Relaxed structures from a DFT study of an As dangling bond (backed by one Al, one Ga and one In) near the interface of Al2O3 on As-terminated In0.5Ga0.5As(001)

They can include metastable forms and reference structures, such as a clean host or a free molecule. Learned potentials proposed many of the starting structures, and made any amorphous part.

A reaction's end (Al58As56Ga24H5In24O81, charge +1), relaxed in r2SCAN:
248
Lattice="11.849 0 0 0 11.7451 0 -0.5169 -0.4714 31.2563" pbc="T T T"
As 0.921 0.73 0.226
As 4.137 4.711 0.217
As 7.949 2.068 0.253
As 8.115 7.742 0.261
As 10.649 4.843 0.412
H 5.247 5.733 0.412
As 0.674 6.506 0.512
As 3.465 9.352 0.642
As 9.6 9.7 0.643
In 11.803 2.757 1.56
In 5.792 8.724 1.555
Ga 2.646 11.469 1.603
In 5.72 2.94 1.689
Ga 8.522 0.004 1.75
Ga 2.624 5.716 1.914
Ga 9.003 5.943 1.865
In 11.69 8.617 1.891
As 4.102 1.305 3.013
As 10.085 1.39 3.109
As 7.387 4.419 3.113
As 4.186 7.196 3.185
As 7.251 10.174 3.212
As 1.415 4.113 3.3
As 1.396 10.137 3.307
As 10.133 7.29 3.519
Ga 8.69 2.834 4.57
In 5.654 11.668 4.635
Ga 2.848 2.725 4.672
In 5.715 5.721 4.687
Ga 2.808 8.643 4.672
In 11.588 11.627 4.663
In 11.718 5.646 4.771
Ga 8.649 8.756 4.765
As 1.422 1.297 6.126
As 7.321 1.367 6.074
As 4.125 10.157 6.14
As 4.167 4.208 6.159
As 10.02 4.233 6.155
As 1.454 7.187 6.163
As 7.283 7.231 6.16
As 10.037 10.189 6.196
Ga 8.668 -0.081 7.586
In 5.764 2.777 7.634
In 11.676 2.783 7.584
Ga 2.795 5.705 7.589
Ga 8.669 5.754 7.587
In 5.712 8.705 7.635
In 11.666 8.666 7.597
Ga 2.761 11.59 7.614
As 4.14 1.312 9.09
As 10.059 1.338 9.055
As 1.409 4.273 9.058
As 7.325 4.297 9.089
As 4.125 7.18 9.063
As 10.037 7.214 9.064
As 1.408 10.129 9.09
As 7.329 10.19 9.072
In 11.657 -0.124 10.521
Ga 2.78 2.813 10.511
Ga 8.72 2.822 10.493
In 11.625 5.721 10.508
Ga 2.762 8.622 10.524
Ga 8.679 8.708 10.524
In 5.753 -0.122 10.58
In 5.698 5.741 10.561
As 1.382 1.392 11.974
As 7.366 1.414 12.004
As 4.121 4.247 12.047
As 10.063 4.235 12.009
As 1.354 7.174 11.994
As 7.299 7.235 11.994
As 4.181 10.057 11.968
As 10.072 10.167 12.006
Ga 2.803 -0.144 13.262
Ga 8.749 -0.042 13.428
Ga 8.645 5.713 13.378
In -0.17 2.842 13.54
In 5.799 2.853 13.536
Ga 2.668 5.678 13.459
In 11.615 8.641 13.469
In 5.747 8.655 13.572
As 4.156 1.24 14.763
As 1.42 10.229 14.761
As 3.988 7.14 14.906
As 9.961 7.121 14.866
As 7.42 10.28 14.883
As 7.313 4.435 15.041
As 10.061 1.421 15.085
As 1.394 4.246 15.124
Ga 2.878 8.906 16.246
In 0.16 0.178 16.312
Ga 8.696 8.707 16.28
In 5.65 -0.18 16.366
Ga 2.852 2.558 16.379
Ga 8.675 2.989 16.51
In 5.499 5.74 16.53
In 11.532 5.769 16.469
As 0.768 7.96 17.502
As 6.56 7.964 17.519
H 10.982 10.552 17.626
As 4.587 3.563 17.734
H 8.444 0.361 17.752
As 2.216 0.576 17.789
As 7.323 1.384 17.788
As 4.671 9.617 17.846
As 10.514 9.158 18.085
As 9.992 4.529 18.253
H 1.113 7.63 18.941
Al 3.023 3.961 19.428
O 9.649 -0.261 19.732
O 1.416 4.671 19.744
O 6.874 5.902 19.821
O 0.004 1.967 19.928
Al -0.155 3.757 19.866
Al 6.918 7.853 19.919
Al 8.625 5.711 19.986
Al 1.579 1.073 20.068
Al 7.461 1.763 20.227
O 6.954 9.631 20.175
O 4.552 0.351 20.312
O 8.769 7.486 20.405
Al 10.416 1.054 20.496
O 9.143 2.337 20.519
O 2.766 2.479 20.546
Al 8.359 10.675 20.515
O 3.825 5.169 20.555
O 6.074 2.795 20.721
Al 5.663 10.837 20.664
Al 4.481 1.953 20.798
Al 5.474 5.758 20.88
O 7.162 0.174 20.97
Al 2.137 5.846 21.038
O 5.456 7.529 21.084
O 1.151 -0.11 21.262
O 2.642 7.525 21.402
O 11.158 3.867 21.59
O 8.743 4.961 21.609
O 0.389 6.399 21.591
Al 9.859 8.246 21.662
O -0.292 8.904 21.836
O 9.141 9.871 21.879
Al 9.343 3.325 22.022
Al 4.145 8.33 22.019
O 4.755 10.044 22.029
O 10.518 0.758 22.275
O 6.238 5.14 22.404
Al 1.092 7.864 22.384
Al 0.668 10.416 22.364
O 4.38 2.675 22.506
Al 6.167 3.341 22.471
O 1.99 4.784 22.509
O 7.791 2.559 22.635
Al 0.183 5.005 22.632
Al 2.724 3.257 22.866
Al 7.926 5.905 22.931
O 9.302 7.164 22.989
O 1.954 9.408 23.022
Al 9.744 10.842 23.228
O 1.249 2.438 23.341
Al 11.417 1.856 23.352
Al 4.802 10.982 23.596
O 5.895 0.76 23.728
O 10.103 3.013 23.681
O 4.112 7.72 23.719
O 11.424 10.734 23.813
O 8.483 0.028 24.008
Al 7.481 1.484 24.011
O 3.544 0.519 24.135
O 1.238 7.312 24.084
O 7.1 7.08 24.215
O 6.111 3.157 24.312
O -0.399 5.178 24.321
O 8.31 4.858 24.392
O 6.149 10.027 24.384
Al 4.648 1.936 24.461
O 9.072 9.446 24.526
Al 8.822 7.722 24.624
Al 2.591 8.574 24.567
O 3.239 3.31 24.659
Al 5.407 7.19 24.786
Al 9.961 4.307 24.915
O 3.779 9.968 24.855
O -0.041 1.391 25.027
Al 7.734 10.457 24.975
Al 6.684 4.618 25.127
Al 1.509 2.374 25.254
O 5.13 5.486 25.279
Al 0.818 6.104 25.322
Al -0.132 -0.303 25.406
Al 3.029 -0.304 25.687
O 7.901 1.661 25.807
Al 3.62 4.629 25.844
O 2.473 5.894 25.941
O 1.363 10.73 25.932
O 9.582 6.959 25.954
Al 5.337 9.848 26.004
O 2.465 1.293 26.303
O 4.953 1.96 26.275
O 0.97 3.67 26.268
O 5.344 8.089 26.319
O 2.247 8.429 26.324
O 10.312 0.02 26.484
O 9.861 3.453 26.455
Al 9.535 1.658 26.603
O 7.129 10.251 26.608
Al 6.567 2.312 26.786
O 6.822 4.077 26.769
O 0.301 6.711 26.906
O 4.427 11.106 26.888
Al 10.586 7.543 27.253
O 11.153 9.241 27.265
Al 1.146 9.544 27.346
O 3.524 3.85 27.469
Al 2.147 6.971 27.486
Al 3.506 2.029 27.559
Al 1.103 3.649 28.004
Al 10.633 10.812 27.999
Al 5.215 7.609 28.053
O 3.843 6.513 28.246
Al 9.697 3.696 28.312
Al 7.705 10.002 28.273
O 9.389 1.918 28.374
O 6.91 2.006 28.447
Al 6.763 4.836 28.364
O 6.598 6.573 28.431
O 8.428 8.447 28.364
O 0.476 11.122 28.371
O 1.863 2.125 28.635
O 11.354 4.092 28.705
O 1.685 5.29 28.711
O 1.779 8.435 28.665
O 9.061 11.1 28.737
Al 4.761 11.206 28.658
O 8.471 4.901 28.771
O 10.35 6.745 28.843
O 4.709 9.147 28.788
O 4.465 1.326 28.914
Al 3.625 4.885 28.994
O 6.557 11.154 29.025
Al 8.45 6.847 29.105
Al 8.011 0.79 29.224
O 5.433 4.086 29.234
O 2.981 11.029 29.188
Al 1.558 0.449 29.358
Al -0.085 5.721 29.371
Al 3.064 9.266 29.59
Al 5.679 2.343 29.719
H 9.515 9.429 30.472

A reaction's end (Al58As56Ga24H5In24O81, charge +1), relaxed in r2SCAN:
248
Lattice="11.849 0 0 0 11.7451 0 -0.5169 -0.4714 31.2563" pbc="T T T"
As 0.919 0.729 0.227
As 4.137 4.714 0.217
As 7.952 2.071 0.255
As 8.116 7.744 0.262
As 10.648 4.838 0.411
H 5.246 5.736 0.413
As 0.671 6.505 0.51
As 3.463 9.35 0.641
As 9.601 9.702 0.646
In 11.804 2.756 1.563
In 5.791 8.725 1.556
Ga 2.646 11.467 1.604
In 5.721 2.941 1.69
Ga 8.525 0.006 1.753
Ga 2.623 5.718 1.912
Ga 9.005 5.942 1.865
In 11.691 8.615 1.891
As 4.102 1.305 3.012
As 10.086 1.389 3.115
As 7.387 4.418 3.115
As 4.186 7.195 3.186
As 7.253 10.175 3.211
As 1.416 4.114 3.299
As 1.397 10.135 3.309
As 10.135 7.289 3.519
Ga 8.69 2.834 4.574
In 5.656 11.668 4.635
Ga 2.849 2.726 4.671
In 5.716 5.721 4.69
Ga 2.81 8.641 4.675
In 11.589 11.623 4.667
In 11.72 5.645 4.772
Ga 8.651 8.757 4.765
As 1.425 1.298 6.124
As 7.32 1.366 6.078
As 4.131 10.155 6.141
As 4.167 4.208 6.161
As 10.022 4.233 6.158
As 1.455 7.185 6.166
As 7.287 7.232 6.159
As 10.037 10.187 6.201
Ga 8.668 -0.08 7.59
In 5.76 2.776 7.637
In 11.677 2.779 7.585
Ga 2.796 5.704 7.594
Ga 8.671 5.756 7.59
In 5.72 8.704 7.638
In 11.663 8.659 7.602
Ga 2.766 11.591 7.609
As 4.142 1.305 9.095
As 10.055 1.341 9.059
As 1.412 4.265 9.061
As 7.322 4.3 9.087
As 4.133 7.179 9.065
As 10.038 7.206 9.077
As 1.407 10.134 9.078
As 7.337 10.185 9.081
In 11.654 -0.128 10.515
Ga 2.774 2.8 10.517
Ga 8.716 2.833 10.495
In 11.623 5.7 10.517
Ga 2.766 8.635 10.507
Ga 8.688 8.707 10.54
In 5.764 -0.123 10.586
In 5.699 5.735 10.569
As 1.36 1.389 11.981
As 7.378 1.414 12.009
As 4.129 4.221 12.05
As 10.058 4.222 12.028
As 1.365 7.18 11.96
As 7.295 7.235 12.009
As 4.159 10.083 11.965
As 10.092 10.161 12.021
Ga 2.775 -0.132 13.286
Ga 8.812 0.01 13.434
Ga 2.667 5.683 13.413
Ga 8.65 5.713 13.396
In -0.183 8.639 13.476
In 5.678 8.633 13.546
In -0.213 2.79 13.574
In 5.817 2.841 13.558
As 4.114 1.277 14.766
As 1.466 10.202 14.784
As 7.519 10.167 14.772
As 4.008 7.079 14.899
As 9.974 7.144 14.861
As 1.302 4.339 15.053
As 7.344 4.4 15.06
As 10.126 1.323 15.169
H 6.744 11.047 15.722
Ga 2.756 2.738 16.232
Ga 2.844 8.772 16.243
Ga 8.853 8.776 16.327
Ga 8.628 2.848 16.501
In 5.572 5.751 16.539
In 11.464 5.779 16.506
In -0.051 11.446 16.531
In 4.707 0.141 17.066
As 0.757 7.941 17.506
As 6.637 7.997 17.493
H 8.094 0.133 17.699
As 2.076 0.818 17.721
As 4.518 3.603 17.678
As 7.14 1.314 17.794
As 4.611 9.407 17.921
As 10.691 9.48 17.948
As 9.954 4.475 18.256
H 1.109 7.675 18.955
Al 3.016 3.965 19.427
O 9.601 -0.206 19.708
O 1.41 4.67 19.752
O 6.873 5.92 19.817
O 0.001 1.972 19.938
Al -0.165 3.765 19.866
Al 6.924 7.864 19.911
Al 8.627 5.719 19.978
Al 1.581 1.092 20.075
Al 7.457 1.752 20.208
O 6.948 9.643 20.178
O 4.572 0.35 20.261
O 8.781 7.499 20.389
Al 10.398 1.077 20.49
O 9.125 2.355 20.521
Al 8.354 10.688 20.507
O 2.776 2.48 20.555
O 3.827 5.17 20.551
O 6.071 2.791 20.719
Al 5.675 10.845 20.695
Al 4.486 1.943 20.805
Al 5.473 5.771 20.878
O 7.16 0.179 21.005
Al 2.137 5.85 21.038
O 5.461 7.541 21.088
O 1.179 -0.116 21.247
O 2.644 7.527 21.404
O 11.152 3.873 21.593
O 8.739 4.974 21.607
O 0.39 6.402 21.594
Al 9.864 8.251 21.652
O -0.287 8.909 21.828
O 9.155 9.883 21.86
Al 9.334 3.339 22.023
Al 4.143 8.338 22.018
O 4.747 10.06 22.039
O 10.524 0.764 22.264
O 6.234 5.144 22.4
Al 1.093 7.868 22.383
Al 0.674 10.421 22.355
O 4.381 2.666 22.509
Al 6.167 3.346 22.469
O 1.992 4.787 22.509
O 7.789 2.573 22.645
Al 0.184 5.008 22.633
Al 2.726 3.259 22.867
Al 7.922 5.915 22.928
O 9.299 7.174 22.981
O 1.957 9.413 23.021
Al 9.746 10.849 23.219
Al 11.415 1.863 23.347
O 1.25 2.441 23.337
Al 4.801 10.986 23.611
O 5.895 0.762 23.737
O 10.101 3.018 23.681
O 4.112 7.728 23.719
O 11.427 10.742 23.803
O 8.487 0.036 24.004
Al 7.482 1.489 24.012
O 3.543 0.523 24.141
O 1.237 7.32 24.085
O 7.099 7.089 24.212
O 6.103 3.165 24.312
O -0.399 5.183 24.322
O 8.308 4.867 24.391
O 6.151 10.03 24.387
Al 4.648 1.941 24.466
O 9.073 9.454 24.514
Al 8.823 7.731 24.617
Al 2.591 8.58 24.568
O 3.238 3.314 24.659
Al 5.408 7.197 24.787
Al 9.959 4.313 24.914
O 3.78 9.972 24.862
O -0.041 1.395 25.022
Al 7.737 10.465 24.973
Al 6.682 4.623 25.127
Al 1.508 2.377 25.254
O 5.129 5.494 25.28
Al 0.816 6.112 25.322
Al -0.132 -0.299 25.4
Al 3.028 -0.3 25.693
O 7.9 1.665 25.808
Al 3.619 4.635 25.844
O 2.47 5.898 25.941
O 9.582 6.97 25.95
O 1.361 10.733 25.931
Al 5.341 9.852 26.01
O 2.464 1.297 26.306
O 4.952 1.965 26.279
O 0.969 3.672 26.269
O 5.346 8.094 26.322
O 2.246 8.433 26.325
O 10.313 0.025 26.481
O 9.859 3.458 26.454
Al 9.535 1.663 26.603
O 7.135 10.257 26.607
Al 6.567 2.317 26.788
O 6.822 4.081 26.769
O 0.298 6.716 26.907
O 4.43 11.111 26.892
Al 10.583 7.549 27.253
O 11.152 9.247 27.265
Al 1.145 9.548 27.346
O 3.523 3.855 27.47
Al 2.146 6.975 27.487
Al 3.506 2.034 27.562
Al 1.103 3.654 28.004
Al 10.635 10.819 27.998
Al 5.215 7.613 28.055
O 3.843 6.518 28.246
Al 9.698 3.7 28.313
Al 7.709 10.007 28.273
O 9.39 1.922 28.373
O 6.912 2.011 28.449
Al 6.763 4.841 28.364
O 6.598 6.577 28.432
O 8.428 8.451 28.363
O 0.477 11.127 28.371
O 1.864 2.13 28.638
O 11.355 4.097 28.705
O 1.685 5.297 28.709
O 1.777 8.439 28.666
O 9.063 11.105 28.737
Al 4.762 11.211 28.662
O 8.471 4.905 28.77
O 10.349 6.75 28.842
O 4.709 9.151 28.789
O 4.466 1.331 28.917
Al 3.626 4.89 28.995
O 6.558 11.157 29.025
Al 8.45 6.851 29.107
Al 8.013 0.795 29.226
O 5.434 4.091 29.233
O 2.982 11.033 29.19
Al 1.558 0.452 29.36
Al -0.084 5.728 29.368
Al 3.063 9.269 29.591
Al 5.68 2.348 29.722
H 9.517 9.43 30.475

A reaction's end (Al58As56Ga24H5In24O81, charge +1), relaxed in r2SCAN:
248
Lattice="11.849 0 0 0 11.7451 0 -0.5169 -0.4714 31.2563" pbc="T T T"
As 0.918 0.734 0.227
As 7.955 2.069 0.249
As 4.142 4.727 0.227
As 8.122 7.755 0.263
As 10.663 4.864 0.423
H 5.254 5.748 0.411
As 0.687 6.528 0.525
As 3.466 9.355 0.639
As 9.607 9.714 0.645
In 11.812 2.769 1.565
In 5.796 8.738 1.558
Ga 2.65 11.476 1.602
In 5.731 2.951 1.694
Ga 8.531 0.016 1.757
Ga 2.635 5.735 1.927
Ga 9.012 5.961 1.871
In 11.696 8.637 1.9
As 4.109 1.317 3.01
As 10.092 1.405 3.117
As 7.397 4.434 3.115
As 4.197 7.214 3.196
As 7.258 10.188 3.216
As 1.425 4.126 3.306
As 1.406 10.153 3.315
As 10.142 7.307 3.525
In 5.663 -0.058 4.64
Ga 8.699 2.853 4.579
Ga 2.861 2.738 4.676
In 5.731 5.738 4.695
Ga 2.819 8.661 4.684
In 11.599 11.643 4.672
In 11.73 5.663 4.776
Ga 8.66 8.775 4.772
As 1.435 1.313 6.131
As 7.325 1.39 6.082
As 4.137 10.178 6.149
As 4.184 4.22 6.163
As 10.031 4.253 6.161
As 1.464 7.205 6.171
As 7.299 7.249 6.167
As 10.049 10.204 6.206
Ga 8.678 -0.056 7.588
In 11.688 2.8 7.586
Ga 2.811 5.718 7.589
Ga 8.688 5.779 7.601
In 5.732 8.729 7.638
In 11.677 8.681 7.614
Ga 2.77 11.608 7.627
In 5.773 2.798 7.656
As 4.139 1.333 9.11
As 10.072 1.357 9.056
As 1.424 4.288 9.056
As 7.349 4.318 9.102
As 4.144 7.198 9.055
As 10.056 7.23 9.091
As 1.416 10.15 9.105
As 7.346 10.216 9.076
In 11.654 -0.105 10.537
Ga 2.764 2.828 10.534
Ga 8.75 2.846 10.507
In 11.651 5.723 10.525
Ga 2.78 8.631 10.521
Ga 8.707 8.755 10.537
In 5.764 -0.104 10.586
In 5.722 5.775 10.561
As 1.347 1.421 12.013
As 7.389 1.431 11.998
As 10.119 4.223 12.042
As 4.128 4.28 12.032
As 1.379 7.188 11.996
As 7.317 7.285 11.989
As 4.18 10.075 11.963
As 10.088 10.199 12.05
Ga 2.76 -0.156 13.251
Ga 8.718 5.778 13.322
Ga 8.764 0.017 13.474
In 5.807 2.882 13.491
Ga 2.691 5.695 13.464
In -0.167 8.68 13.488
In 5.763 8.706 13.575
In -0.197 2.805 13.684
As 4.17 1.233 14.683
As 1.433 10.272 14.811
As 7.385 4.465 14.931
As 4.004 7.175 14.909
As 10.013 7.151 14.854
As 7.444 10.309 14.899
As 10.037 1.361 15.246
As 1.445 4.273 15.168
In 5.632 -0.149 16.335
Ga 2.839 2.461 16.307
Ga 8.844 8.796 16.289
Ga 2.87 8.905 16.284
In 5.698 5.861 16.387
Ga 8.587 3.013 16.516
In 11.552 5.801 16.49
In -0.089 -0.217 16.611
As 0.791 7.99 17.508
As 6.645 8.029 17.522
As 4.693 3.621 17.57
As 2.152 0.589 17.739
As 6.646 1.987 17.757
As 10.681 9.467 17.932
As 4.719 9.649 17.866
H 7.636 10.664 17.984
H 8.21 11.144 18.035
As 10.008 4.525 18.244
H 1.117 7.701 18.96
Al 3.119 3.866 19.447
O 9.598 -0.154 19.647
O 1.502 4.618 19.681
Al -0.11 3.755 19.83
O 6.914 5.882 19.809
O 0.011 1.969 19.912
Al 6.951 7.833 19.92
Al 1.584 1.044 20.032
Al 8.672 5.716 19.979
Al 7.381 1.826 20.154
O 6.968 9.593 20.227
O 4.474 0.286 20.398
O 8.799 7.491 20.385
Al 8.351 10.704 20.424
Al 10.381 1.118 20.451
O 2.809 2.428 20.515
O 9.075 2.381 20.471
O 3.874 5.132 20.509
Al 5.634 10.781 20.612
O 7.116 0.195 20.799
O 5.981 2.783 20.78
Al 5.514 5.733 20.862
Al 4.446 1.854 20.958
Al 2.172 5.818 20.987
O 5.479 7.496 21.072
O 1.154 -0.115 21.25
O 2.676 7.492 21.379
O 0.422 6.376 21.53
O 11.175 3.859 21.558
O 8.764 4.978 21.614
Al 9.86 8.274 21.639
O -0.278 8.884 21.814
O 9.178 9.928 21.798
Al 9.331 3.329 22
Al 4.173 8.294 22.011
O 4.773 10 22.028
O 10.49 0.81 22.232
Al 1.114 7.842 22.342
Al 0.679 10.398 22.337
O 6.247 5.136 22.407
Al 6.156 3.348 22.502
O 2.005 4.782 22.478
O 7.784 2.575 22.634
O 4.339 2.672 22.588
Al 0.191 5.007 22.601
Al 7.934 5.916 22.93
Al 2.714 3.292 22.963
O 9.298 7.19 22.968
O 1.962 9.39 22.996
Al 9.742 10.894 23.163
Al 11.41 1.87 23.335
O 1.243 2.452 23.373
Al 4.802 10.97 23.577
O 5.888 0.772 23.692
O 10.102 3.032 23.659
O 4.12 7.7 23.715
O 11.419 10.764 23.76
O 8.48 0.048 23.977
Al 7.473 1.497 24.006
O 1.252 7.294 24.047
O 3.546 0.508 24.139
O 7.105 7.092 24.207
O 6.114 3.156 24.332
O -0.388 5.18 24.296
O 8.311 4.869 24.395
O 6.156 10.048 24.379
Al 4.641 1.927 24.475
Al 2.596 8.563 24.545
O 9.077 9.467 24.478
Al 8.827 7.747 24.605
O 3.228 3.321 24.715
Al 5.416 7.189 24.788
O 3.781 9.955 24.844
Al 9.966 4.315 24.901
O -0.077 1.389 25.021
Al 7.748 10.473 24.958
Al 6.696 4.619 25.142
Al 1.475 2.36 25.289
O 5.14 5.488 25.295
Al 0.817 6.115 25.302
Al -0.151 -0.314 25.377
Al 3.024 -0.32 25.681
O 7.897 1.653 25.802
Al 3.63 4.64 25.879
O 2.462 5.884 25.941
O 9.583 6.978 25.934
O 1.347 10.723 25.905
Al 5.348 9.85 25.995
O 2.457 1.276 26.309
O 4.951 1.949 26.283
O 0.939 3.653 26.295
O 5.351 8.093 26.318
O 2.235 8.421 26.302
O 9.856 3.456 26.44
O 10.299 0.003 26.467
Al 9.54 1.654 26.586
O 7.147 10.253 26.593
Al 6.567 2.305 26.789
O 6.824 4.069 26.78
O 0.293 6.714 26.885
O 4.425 11.094 26.883
Al 10.581 7.541 27.246
O 11.149 9.239 27.256
Al 1.139 9.54 27.327
O 3.521 3.844 27.489
Al 2.133 6.967 27.479
Al 3.498 2.022 27.567
Al 1.092 3.646 28.024
Al 10.633 10.809 27.988
Al 5.211 7.606 28.051
O 3.838 6.506 28.234
Al 9.693 3.693 28.297
Al 7.712 9.998 28.262
O 9.39 1.913 28.356
O 6.911 1.998 28.449
Al 6.761 4.832 28.375
O 6.593 6.569 28.436
O 8.43 8.44 28.353
O 0.475 11.121 28.357
O 1.861 2.12 28.643
O 1.776 8.435 28.649
O 11.343 4.086 28.721
O 1.672 5.292 28.717
O 9.065 11.096 28.734
Al 4.759 11.196 28.655
O 8.472 4.898 28.772
O 10.35 6.742 28.838
O 4.702 9.141 28.787
O 4.465 1.318 28.916
Al 3.619 4.887 29.008
O 6.558 11.144 29.013
Al 8.451 6.847 29.108
Al 8.014 0.783 29.22
O 5.434 4.079 29.242
O 2.977 11.024 29.181
Al 1.552 0.441 29.357
Al -0.1 5.714 29.394
Al 3.056 9.262 29.584
Al 5.68 2.335 29.722
H 9.523 9.442 30.475

A reaction's end (Al58As56Ga24H5In24O81, charge +1), relaxed in r2SCAN:
248
Lattice="11.849 0 0 0 11.7451 0 -0.5169 -0.4714 31.2563" pbc="T T T"
As 0.918 0.733 0.222
As 4.129 4.707 0.212
As 7.945 2.074 0.257
As 8.11 7.74 0.261
As 10.635 4.831 0.405
H 5.237 5.73 0.414
As 0.659 6.496 0.504
As 3.461 9.352 0.641
As 9.592 9.699 0.644
In 11.793 2.752 1.559
In 5.785 8.719 1.552
Ga 2.638 11.467 1.602
Ga 8.512 0.001 1.748
In 5.71 2.936 1.685
Ga 2.611 5.71 1.905
Ga 8.994 5.937 1.861
In 11.682 8.607 1.884
As 4.093 1.302 3.011
As 10.073 1.384 3.107
As 7.374 4.414 3.111
As 4.174 7.189 3.178
As 7.242 10.17 3.21
As 1.405 4.109 3.297
As 1.384 10.13 3.302
As 10.124 7.285 3.515
Ga 8.678 2.828 4.565
In 5.642 11.66 4.633
Ga 2.836 2.719 4.669
In 5.7 5.714 4.683
Ga 2.797 8.634 4.664
In 11.571 11.615 4.657
In 11.706 5.639 4.767
Ga 8.638 8.749 4.761
As 1.404 1.289 6.115
As 7.31 1.359 6.07
As 10.007 4.225 6.149
As 4.111 10.147 6.134
As 4.154 4.201 6.159
As 1.444 7.179 6.158
As 7.27 7.224 6.154
As 10.025 10.179 6.197
Ga 8.652 -0.09 7.584
In 5.753 2.768 7.629
In 11.661 2.774 7.577
Ga 2.78 5.697 7.589
Ga 8.656 5.747 7.579
In 5.699 8.696 7.629
In 11.655 8.653 7.594
Ga 2.737 11.578 7.599
As 4.115 1.3 9.067
As 10.045 1.33 9.052
As 1.39 4.264 9.055
As 7.314 4.291 9.083
As 4.112 7.174 9.061
As 10.026 7.199 9.061
As 1.394 10.118 9.087
As 7.314 10.179 9.07
In 11.633 -0.143 10.515
Ga 2.764 2.799 10.496
Ga 8.708 2.818 10.488
In 11.604 5.704 10.515
Ga 2.748 8.613 10.526
Ga 8.673 8.697 10.516
In 5.707 -0.145 10.557
In 5.686 5.733 10.555
As 1.382 1.358 11.96
As 7.306 1.415 11.96
As 4.101 4.232 12.03
As 10.054 4.208 12.029
As 1.336 7.166 11.99
As 7.294 7.224 11.983
As 4.16 10.042 11.982
As 10.056 10.151 12.01
Ga 2.801 -0.145 13.289
Ga 8.647 -0.072 13.362
Ga 2.658 5.666 13.442
Ga 8.641 5.717 13.38
In -0.118 2.824 13.531
In 5.771 2.85 13.532
In 11.619 8.638 13.489
In 5.748 8.638 13.569
As 4.148 1.238 14.782
As 1.445 10.202 14.775
As 9.876 1.544 14.929
As 4.015 7.087 14.888
As 9.955 7.124 14.871
As 7.401 10.266 14.888
As 7.265 4.462 15.031
As 1.386 4.245 15.128
H 10.554 0.597 15.938
Ga 2.895 8.815 16.214
Ga 8.755 8.75 16.301
In 5.631 -0.199 16.382
Ga 2.815 2.557 16.369
Ga 8.582 3.033 16.518
In 11.502 5.748 16.468
In 5.493 5.737 16.576
In 0.283 11.168 16.916
As 0.788 7.897 17.502
As 6.579 7.973 17.518
H 8.458 0.383 17.735
As 7.312 1.377 17.798
As 4.561 3.537 17.75
As 4.657 9.588 17.841
As 2.301 0.639 17.875
As 10.621 9.331 17.997
As 9.977 4.52 18.257
H 1.129 7.608 18.95
Al 3.021 3.971 19.454
O 9.642 -0.238 19.734
O 1.414 4.678 19.752
O 6.878 5.919 19.827
Al -0.157 3.762 19.871
Al 6.921 7.871 19.92
O 0.016 1.974 19.954
Al 8.63 5.731 19.989
Al 1.596 1.092 20.128
Al 7.476 1.775 20.241
O 6.954 9.65 20.179
O 4.564 0.373 20.333
O 8.776 7.506 20.406
Al 10.421 1.063 20.507
O 9.155 2.352 20.524
Al 8.363 10.688 20.52
O 2.765 2.517 20.648
O 3.83 5.186 20.561
O 6.094 2.82 20.721
Al 5.671 10.856 20.683
Al 4.505 1.978 20.804
Al 5.48 5.775 20.888
O 7.17 0.188 20.986
Al 2.137 5.863 21.047
O 5.461 7.545 21.09
O 1.159 -0.1 21.301
O 2.645 7.539 21.411
O 11.156 3.888 21.591
O 8.746 4.976 21.611
O 0.394 6.411 21.6
Al 9.863 8.258 21.668
O -0.289 8.914 21.851
O 9.146 9.884 21.883
Al 9.351 3.342 22.026
Al 4.149 8.342 22.026
O 4.756 10.056 22.037
O 10.518 0.761 22.283
O 6.246 5.156 22.412
Al 1.094 7.872 22.398
Al 0.668 10.42 22.39
O 4.415 2.684 22.519
Al 6.185 3.358 22.478
O 1.996 4.79 22.508
O 7.801 2.566 22.636
Al 0.192 5.012 22.638
Al 2.726 3.24 22.804
Al 7.933 5.92 22.936
O 9.304 7.178 22.994
O 1.954 9.413 23.04
Al 9.744 10.852 23.238
O 1.248 2.444 23.325
Al 11.42 1.858 23.357
Al 4.805 10.993 23.604
O 5.901 0.766 23.742
O 10.11 3.02 23.683
O 4.117 7.73 23.725
O 11.422 10.745 23.831
O 8.485 0.041 24.016
Al 7.484 1.498 24.02
O 3.546 0.53 24.132
O 1.245 7.311 24.095
O 7.105 7.087 24.226
O 6.132 3.165 24.32
O -0.395 5.185 24.324
O 8.32 4.869 24.394
O 6.151 10.031 24.387
Al 4.651 1.952 24.453
O 9.071 9.459 24.531
O 3.236 3.316 24.638
Al 8.825 7.735 24.631
Al 2.596 8.579 24.576
Al 5.411 7.198 24.792
Al 9.968 4.313 24.917
O 3.782 9.979 24.862
O -0.026 1.407 25.032
Al 7.732 10.47 24.979
Al 6.694 4.632 25.131
Al 1.527 2.396 25.236
O 5.135 5.492 25.277
Al 0.83 6.095 25.33
Al -0.123 -0.283 25.418
Al 3.032 -0.289 25.687
O 7.906 1.671 25.816
Al 3.622 4.631 25.83
O 2.489 5.909 25.945
O 1.369 10.743 25.94
O 9.586 6.972 25.96
Al 5.337 9.858 26.009
O 2.469 1.31 26.297
O 4.954 1.977 26.272
O 0.984 3.696 26.254
O 5.345 8.099 26.324
O 2.251 8.441 26.332
O 10.319 0.037 26.492
O 9.867 3.462 26.459
Al 9.537 1.67 26.613
O 7.128 10.264 26.612
Al 6.568 2.326 26.786
O 6.83 4.09 26.772
O 0.309 6.713 26.913
O 4.429 11.121 26.891
Al 10.597 7.552 27.252
O 11.157 9.252 27.268
Al 1.15 9.556 27.351
O 3.526 3.861 27.464
Al 2.158 6.983 27.489
Al 3.51 2.041 27.554
Al 1.111 3.663 27.993
Al 10.635 10.821 28.003
Al 5.22 7.621 28.058
Al 9.703 3.709 28.319
O 3.849 6.528 28.255
Al 7.704 10.017 28.277
O 9.39 1.933 28.383
O 6.91 2.02 28.449
Al 6.767 4.848 28.366
O 6.603 6.584 28.431
O 8.423 8.463 28.373
O 0.478 11.132 28.375
O 1.863 2.137 28.629
O 11.363 4.107 28.697
O 1.694 5.301 28.707
O 1.781 8.445 28.67
O 9.062 11.114 28.739
Al 4.762 11.22 28.66
O 8.476 4.915 28.772
O 10.353 6.759 28.842
O 4.713 9.161 28.79
O 4.465 1.34 28.913
Al 3.63 4.895 28.99
O 6.557 11.17 29.029
Al 8.453 6.859 29.103
Al 8.012 0.804 29.227
O 5.435 4.099 29.233
O 2.984 11.04 29.192
Al 1.56 0.461 29.357
Al -0.074 5.738 29.355
Al 3.067 9.277 29.592
Al 5.678 2.356 29.719
H 9.505 9.43 30.473
